Relaxed point defects in YLuS3 (Pnma)

Each is one defect in a periodic cell, named by the atoms that it adds and removes. Nearby atoms may have rearranged, and its site needn't be the most stable one. Unless it was free, the lattice is the bulk crystal's, which may come from another functional.

Y in place of one S atom (Lu12S35Y13, charge +5), loosely relaxed in r2SCAN+rVV10:
60
Lattice="7.1065 0 -6.4733 0 -9.7587 0 -7.1065 0 -12.9466" pbc="T T T"
S -2.187 -4.459 -17.201
S -0.125 -7.689 -16.99
Lu -0.5 -0.493 -16.152
Lu 0.07 -5.061 -16.059
Y -2.848 -7.195 -15.99
S 0.573 -2.607 -15.097
S 2.179 -6.218 -14.894
S -2.997 -2.487 -14.106
S -1.255 -9.175 -13.988
S -1.304 -5.817 -14.005
Y -6.424 -7.288 -13.214
Lu -3.611 -0.172 -13.166
Lu -3.506 -4.809 -13.082
Y 0.542 -7.429 -12.825
Lu 3.483 -4.888 -12.827
Lu 3.565 -9.727 -12.726
Y -0.651 -2.223 -12.686
S -3.802 -7.344 -11.959
S 1.145 -0.356 -11.859
S 3.084 -7.294 -11.83
S 1.358 -3.83 -11.796
S -5.711 -4.341 -11.72
S -5.733 -0.831 -11.559
S -2.082 -4.043 -10.949
S -2.445 -0.753 -10.89
S -0.188 -7.074 -10.382
Y -4.608 -8.695 -9.965
Y -4.187 -2.629 -10.011
Y 2.944 -2.387 -9.857
Lu -0.243 -9.602 -9.615
Y -2.529 -6.286 -9.609
Lu 0.248 -4.559 -9.609
Y 4.234 -7.362 -9.369
S 0.44 -2.178 -8.653
S 2.372 -5.51 -8.601
S 2.04 -8.867 -8.471
S -2.358 -8.619 -8.263
S 5.777 -8.977 -7.573
S 5.907 -5.56 -7.501
S -1.227 -5.235 -7.501
S -3.206 -2.355 -7.481
S 4.026 -2.508 -7.45
Y 0.785 -6.991 -6.641
Lu 3.44 -0.076 -6.526
Lu 3.631 -4.939 -6.447
Y 6.439 -2.749 -6.275
Y -0.72 -2.625 -6.192
S 3.185 -7.391 -5.489
S 1.288 -4.36 -5.411
S 1.293 -0.98 -5.278
S 4.712 -1.14 -4.536
S -0.489 -7.368 -4.286
S -2.285 -4.152 -4.305
S -2.203 -0.789 -4.341
Y 2.772 -2.771 -3.559
Lu -0.054 -4.952 -3.25
Lu 0.051 -0.02 -3.202
S 2.272 -5.55 -2.169
S 0.461 -2.481 -2.201
S 2.22 -8.812 -2.098

Y in place of one S atom (Lu12S35Y13, charge -1, atomic moments summing to 1.2 μB), loosely relaxed in r2SCAN+rVV10:
60
Lattice="7.1065 0 -6.4733 0 -9.7587 0 -7.1065 0 -12.9466" pbc="T T T"
S -2.177 -4.18 -17.317
S -0.356 -7.598 -17.133
Lu 0.003 -5.118 -16.17
Y -2.875 -7.491 -15.893
Lu -0.246 -0.483 -15.871
S 2.215 -5.979 -15.013
S 0.442 -2.786 -14.969
S -1.359 -5.914 -14.124
S -3.112 -2.481 -13.961
S -1.414 -9.208 -13.877
Y 0.688 -7.592 -13.179
Y -6.345 -7.215 -13.213
Lu -3.48 -4.899 -12.99
Lu 3.478 -4.887 -12.882
Lu -3.714 -0.132 -12.937
Y -0.744 -2.251 -12.542
S -3.827 -7.294 -11.997
S 3.163 -7.305 -11.945
S 1.249 -0.509 -11.869
S -5.823 -4.289 -11.837
S 1.379 -3.828 -11.747
S -5.847 -0.865 -11.568
S -2.169 -4.111 -10.836
S -0.133 -7.153 -10.667
S -2.451 -0.648 -10.683
Y 2.878 -2.141 -10.017
Y -4.923 -8.523 -9.922
Y -4.322 -2.554 -9.919
Lu -0.081 -9.595 -9.697
Lu 0.164 -4.685 -9.66
Y 4.246 -7.384 -9.472
Y -2.437 -6.678 -9.548
S 0.439 -2.256 -8.698
S 2.27 -9.052 -8.602
S 2.296 -5.672 -8.549
S -1.322 -8.653 -7.647
S 5.793 -5.695 -7.605
S 5.815 -9.038 -7.55
S -1.193 -5.264 -7.466
S 3.992 -2.46 -7.485
S -3.167 -2.442 -7.477
Lu -3.61 -9.669 -6.811
Y 0.707 -7.141 -6.696
Lu 3.6 -4.905 -6.47
Lu 3.513 -0.046 -6.463
Y -0.745 -2.563 -6.23
Y 6.401 -2.479 -6.161
S 3.143 -7.36 -5.445
S 1.297 -4.248 -5.376
S 1.313 -0.919 -5.282
S -2.247 -0.629 -4.569
S -2.3 -4.054 -4.304
S 4.727 -0.826 -4.306
S -0.399 -7.33 -4.204
Y 2.81 -2.646 -3.49
Lu -0.046 -4.895 -3.23
Lu -0.059 -0.059 -3.245
S 2.297 -5.57 -2.191
S 0.42 -2.47 -2.181
S 2.136 -8.963 -2.027

Y in place of one S atom (Lu12S35Y13, charge -3), relaxed in r2SCAN+rVV10:
60
Lattice="7.1065 0 -6.4733 0 -9.7587 0 -7.1065 0 -12.9466" pbc="T T T"
S -2.199 -4.277 -17.292
S -2.34 -0.912 -17.274
S -0.363 -7.61 -17.14
Lu 0.022 -5.148 -16.142
Y -2.865 -7.436 -15.914
Lu -0.188 -0.482 -15.882
S 2.216 -5.996 -15.008
S 0.407 -2.81 -14.963
S -1.353 -5.947 -14.106
S -1.396 -9.226 -13.9
S -3.151 -2.46 -13.93
Y 0.714 -7.6 -13.176
Y -6.292 -7.138 -13.213
Lu -3.459 -4.902 -12.984
Lu 3.448 -4.866 -12.895
Lu -3.708 -0.083 -12.925
Y -0.779 -2.193 -12.534
S -3.779 -7.279 -11.973
S 3.191 -7.304 -11.96
S -5.835 -4.352 -11.851
S 1.269 -0.489 -11.873
S 1.368 -3.797 -11.736
S -5.843 -0.89 -11.598
S -2.184 -4.079 -10.836
S -0.141 -7.147 -10.677
S -2.469 -0.605 -10.647
Y -4.938 -8.516 -9.961
Y 2.871 -2.113 -10.031
Y -4.359 -2.531 -9.909
Lu -0.091 -9.581 -9.707
Lu 0.125 -4.669 -9.663
Y 4.249 -7.377 -9.465
Y -2.421 -6.681 -9.498
S 0.438 -2.245 -8.681
S 2.287 -9.081 -8.612
S 2.273 -5.682 -8.558
S 5.807 -9.014 -7.57
S -1.301 -8.647 -7.618
S 5.766 -5.707 -7.608
S 4 -2.482 -7.503
S -3.168 -2.445 -7.479
S -1.211 -5.248 -7.449
Lu -3.637 -9.673 -6.915
Y 0.705 -7.093 -6.689
Lu 3.587 -4.919 -6.477
Lu 3.538 -0.076 -6.458
Y -0.765 -2.568 -6.21
Y 6.404 -2.519 -6.119
S 3.129 -7.383 -5.453
S 1.279 -4.272 -5.388
S 1.343 -0.957 -5.254
S -2.237 -0.625 -4.61
S -2.314 -4.055 -4.3
S -0.399 -7.33 -4.207
Y 2.819 -2.713 -3.468
Lu -0.051 -4.901 -3.214
Lu -0.052 -0.062 -3.243
S 2.318 -5.507 -2.214
S 0.417 -2.469 -2.17
S 2.146 -8.911 -2.037

Y in place of one S atom (Lu12S35Y13, charge +2, atomic moments summing to 0.7 μB), loosely relaxed in r2SCAN+rVV10:
60
Lattice="7.1065 0 -6.4733 0 -9.7587 0 -7.1065 0 -12.9466" pbc="T T T"
S -2.199 -4.354 -17.277
S -0.266 -7.638 -17.07
Lu 0.036 -5.098 -16.139
Lu -0.336 -0.513 -15.997
Y -2.885 -7.327 -15.95
S 2.237 -6.076 -14.973
S 0.487 -2.742 -15.021
S -1.319 -5.877 -14.073
S -3.052 -2.492 -14.014
S -1.349 -9.203 -13.944
Y -6.4 -7.276 -13.265
Y 0.657 -7.573 -13.082
Lu -3.495 -4.863 -13.017
Lu -3.67 -0.165 -13.039
Lu 3.508 -4.893 -12.857
Y -0.695 -2.272 -12.588
S -3.858 -7.318 -12.05
S 3.142 -7.312 -11.922
S 1.211 -0.477 -11.875
S -5.774 -4.277 -11.784
S 1.4 -3.817 -11.77
S -5.806 -0.846 -11.617
S -2.145 -4.082 -10.862
S -2.464 -0.629 -10.735
S -0.124 -7.129 -10.62
Y 2.897 -2.163 -9.959
Y -4.826 -8.538 -9.92
Y -4.261 -2.534 -9.931
Lu -0.114 -9.607 -9.676
Lu 0.24 -4.648 -9.654
Y -2.427 -6.557 -9.623
Y 4.254 -7.434 -9.447
S 0.426 -2.244 -8.712
S 2.234 -9.08 -8.607
S 2.299 -5.714 -8.563
S -1.525 -8.578 -7.766
S 5.815 -9.05 -7.567
S 5.833 -5.657 -7.576
S -1.187 -5.248 -7.508
S 3.99 -2.515 -7.483
S -3.159 -2.423 -7.477
Y 0.662 -7.168 -6.7
Lu -3.564 -9.718 -6.585
Lu 3.581 -4.966 -6.475
Lu 3.5 -0.083 -6.49
Y -0.713 -2.585 -6.236
Y 6.396 -2.61 -6.227
S 3.13 -7.411 -5.475
S 1.293 -4.291 -5.387
S 1.308 -0.939 -5.306
S -2.229 -0.644 -4.494
S 4.755 -1.005 -4.417
S -2.291 -4.042 -4.318
S -0.414 -7.343 -4.212
Y 2.801 -2.719 -3.533
Lu -0.071 -4.902 -3.254
Lu 0.007 -0.059 -3.24
S 2.272 -5.561 -2.171
S 0.449 -2.477 -2.193
S 2.194 -8.916 -2.088

Y in place of one S atom (Lu12S35Y13, charge +4, atomic moments summing to 0.5 μB), loosely relaxed in r2SCAN+rVV10:
60
Lattice="7.1065 0 -6.4733 0 -9.7587 0 -7.1065 0 -12.9466" pbc="T T T"
S -2.189 -4.396 -17.216
S -0.151 -7.673 -16.986
Lu 0.053 -5.074 -16.09
Lu -0.425 -0.471 -16.038
Y -2.845 -7.27 -15.946
S 0.537 -2.665 -15.057
S 2.226 -6.13 -14.942
S -3.027 -2.495 -14.079
S -1.364 -9.167 -13.951
S -1.298 -5.837 -14.024
Y -6.426 -7.283 -13.189
Lu -3.499 -4.835 -13.068
Lu -3.674 -0.195 -13.116
Y 0.595 -7.532 -12.988
Lu 3.48 -0.011 -12.851
Lu 3.5 -4.91 -12.834
Y -0.679 -2.254 -12.642
S -3.817 -7.326 -11.966
S 3.094 -7.323 -11.87
S -5.736 -4.324 -11.752
S 1.401 -3.805 -11.79
S 1.127 -0.414 -11.823
S -5.756 -0.84 -11.523
S -2.084 -4.044 -10.936
S -2.466 -0.77 -10.85
S -0.164 -7.075 -10.52
Y -4.226 -2.663 -9.988
Y -4.583 -8.689 -9.908
Y 2.936 -2.325 -9.878
Lu -0.225 -9.58 -9.637
Y -2.474 -6.322 -9.644
Lu 0.273 -4.58 -9.641
Y 4.222 -7.377 -9.409
S 0.43 -2.189 -8.661
S 2.372 -5.535 -8.589
S 2.05 -8.879 -8.464
S -2.253 -8.589 -8.231
S 5.773 -8.978 -7.586
S 5.896 -5.572 -7.509
S -1.193 -5.244 -7.522
S -3.178 -2.404 -7.502
S 4.013 -2.491 -7.442
Y 0.786 -7.008 -6.637
Lu 3.462 -0.058 -6.497
Lu 3.634 -4.935 -6.443
Y 6.424 -2.682 -6.233
Y -0.717 -2.611 -6.199
S 3.182 -7.378 -5.46
S 1.297 -4.333 -5.397
S 1.296 -0.962 -5.285
S 4.74 -1.046 -4.465
S -2.232 -0.731 -4.412
S -0.47 -7.353 -4.267
S -2.277 -4.119 -4.307
Y 2.786 -2.726 -3.554
Lu -0.045 -4.928 -3.236
Lu 0.024 -0.03 -3.218
S 2.278 -5.573 -2.163
S 0.458 -2.47 -2.183
S 2.184 -8.841 -2.076

Y in place of one S atom (Lu12S35Y13, charge -2, atomic moments summing to 0.6 μB), relaxed in r2SCAN+rVV10:
60
Lattice="7.1065 0 -6.4733 0 -9.7587 0 -7.1065 0 -12.9466" pbc="T T T"
S -2.174 -4.153 -17.327
S -2.362 -0.788 -17.225
S -0.33 -7.611 -17.127
Lu 0 -5.116 -16.174
Y -2.846 -7.57 -15.905
Lu -0.161 -0.487 -15.85
S 2.208 -5.995 -15.006
S 0.436 -2.821 -14.947
S -1.376 -5.953 -14.146
S -3.131 -2.48 -13.958
S -1.397 -9.233 -13.877
Y 0.682 -7.578 -13.168
Y -6.323 -7.201 -13.217
Lu -3.476 -4.908 -12.997
Lu 3.462 -4.887 -12.887
Lu -3.707 -0.124 -12.928
Y -0.767 -2.222 -12.547
S -3.814 -7.297 -11.992
S 3.17 -7.315 -11.961
S -5.829 -4.302 -11.853
S 1.25 -0.499 -11.866
S 1.378 -3.813 -11.735
S -5.83 -0.863 -11.575
S -2.164 -4.105 -10.852
S -0.124 -7.142 -10.652
S -2.457 -0.638 -10.666
Y 2.873 -2.126 -10.016
Y -4.905 -8.537 -9.92
Y -4.341 -2.541 -9.899
Lu -0.094 -9.593 -9.7
Lu 0.148 -4.661 -9.651
Y -2.435 -6.653 -9.555
Y 4.239 -7.381 -9.482
S 0.444 -2.245 -8.671
S 2.266 -9.051 -8.594
S 2.287 -5.667 -8.549
S -1.341 -8.648 -7.652
S 5.78 -5.72 -7.616
S 5.815 -9.039 -7.549
S -1.192 -5.268 -7.453
S -3.159 -2.46 -7.47
S 3.997 -2.455 -7.491
Lu -3.666 -9.689 -6.899
Y 0.707 -7.156 -6.713
Lu 3.602 -4.901 -6.472
Lu 3.524 -0.045 -6.447
Y -0.767 -2.563 -6.209
Y 6.409 -2.434 -6.134
S 3.138 -7.354 -5.438
S 1.301 -4.233 -5.37
S 1.316 -0.909 -5.281
S -2.263 -0.618 -4.599
S -2.306 -4.069 -4.294
S -0.402 -7.336 -4.214
Y 2.815 -2.627 -3.488
Lu -0.036 -4.904 -3.224
Lu -0.077 -0.07 -3.249
S 2.312 -5.576 -2.211
S 0.413 -2.475 -2.184
S 2.125 -8.971 -2.029
